Relaxed point defects in La8Ge5Bi (I-4)

Each is one defect in a periodic cell, named by the atoms that it adds and removes. Nearby atoms may have rearranged, and its site needn't be the most stable one. Unless it was free, the lattice is the bulk crystal's, which may come from another functional.

One interstitial O atom (Bi5Ge25La40O), relaxed in PBEsol with the lattice free:
71
Lattice="-9.3665 0 0 0 9.3665 0 14.0498 -14.0499 -23.2" pbc="T T T"
La 11.112 -13.428 -22.654
La 7.626 -5.311 -22.654
Ge 8.146 -11.715 -22.086
Ge 10.592 -7.025 -22.086
La 10.95 -10.025 -21.451
La 7.788 -8.715 -21.451
Bi 4.686 -9.37 -20.856
La 4.038 -6.241 -20.164
La 5.333 -3.132 -20.164
Ge 7.164 -6.019 -19.818
Ge 11.574 -3.354 -19.818
La 10.033 -6.442 -19.157
La 8.705 -2.931 -19.157
Ge 9.369 -9.37 -18.565
O 4.686 -4.686 -18.565
La 2.93 -10.034 -17.973
La 6.441 -8.705 -17.973
Ge 3.353 -7.165 -17.312
Ge 6.018 -2.208 -17.312
La 6.241 -5.334 -16.966
La 3.131 -4.039 -16.966
Bi 9.369 -4.686 -16.274
La 0.657 -7.788 -15.679
La 8.714 -1.585 -15.679
Ge 7.024 -8.147 -15.044
Ge 2.347 -1.226 -15.044
La 4.061 -7.627 -14.476
La 5.31 -1.746 -14.476
Ge 4.686 -4.686 -13.917
La 7.622 -5.315 -13.382
La 1.75 -4.058 -13.382
Ge 1.198 -7.025 -12.773
Ge -1.193 -2.348 -12.773
La 1.582 -0.678 -12.157
La -1.577 0.672 -12.157
Bi 4.686 -0.003 -11.584
La 4.016 -6.27 -11.057
La 5.356 -3.103 -11.057
Ge -2.339 -5.878 -10.432
Ge 2.344 -3.495 -10.432
La -0.639 -2.947 -9.86
La 0.644 2.94 -9.86
Ge 0.002 -0.003 -9.276
La 2.944 -0.644 -8.709
La -2.939 0.638 -8.709
Ge -3.484 -2.346 -8.143
Ge 3.489 2.34 -8.143
La 3.103 -4.017 -7.522
La -3.098 4.011 -7.522
Bi 0.002 4.68 -6.965
La -0.667 -1.586 -6.408
La 0.672 1.579 -6.408
Ge 2.343 -1.2 -5.787
Ge -2.338 1.194 -5.787
La -4.04 -1.745 -5.221
La -5.322 1.738 -5.221
Ge -4.681 4.68 -4.654
La -1.737 4.038 -4.07
La 1.742 5.322 -4.07
Ge 1.194 2.339 -3.498
Ge -1.189 7.022 -3.498
La 1.586 -0.673 -2.872
La -1.581 0.667 -2.872
Bi -4.681 -0.003 -2.346
La -5.356 3.1 -1.773
La -4.006 6.26 -1.773
Ge -2.336 3.484 -1.157
Ge -7.025 5.876 -1.157
La -8.736 2.933 -0.548
La -0.626 6.427 -0.548
Ge 0.002 -0.003 -0.013
